Relaxed structures: HgZnGaAs2

In HgZnGaAs2, every As atom was replaced by P, Sb or Bi. Each began in the structure of HgZnGaAs2, and the atoms and the lattice relaxed within its symmetry.

HgZnGaAs2 (P2/m), unstable to distortion according to a learned potential, relaxed in PBE (VASP):
{"group": "P2/m", "cell": {"a": 5.454, "b": 3.671, "c": 5.759, "beta": 105.65}, "sites": [["As", "2n", 0.1486, 0.5, 0.8698], ["Ga", "1c", 0, 0, 0.5], ["Hg", "1h", 0.5, 0.5, 0.5], ["Zn", "1d", 0.5, 0, 0]]}

HgZnGaP2 (P2/m), held on the lattice of HgZnGaAs2, relaxed in PBE (VASP):
{"group": "P2/m", "cell": {"a": 5.453, "b": 3.672, "c": 5.759, "beta": 105.64}, "sites": [["Ga", "1c", 0, 0, 0.5], ["Hg", "1h", 0.5, 0.5, 0.5], ["P", "2n", 0.1419, 0.5, 0.8969], ["Zn", "1d", 0.5, 0, 0]]}
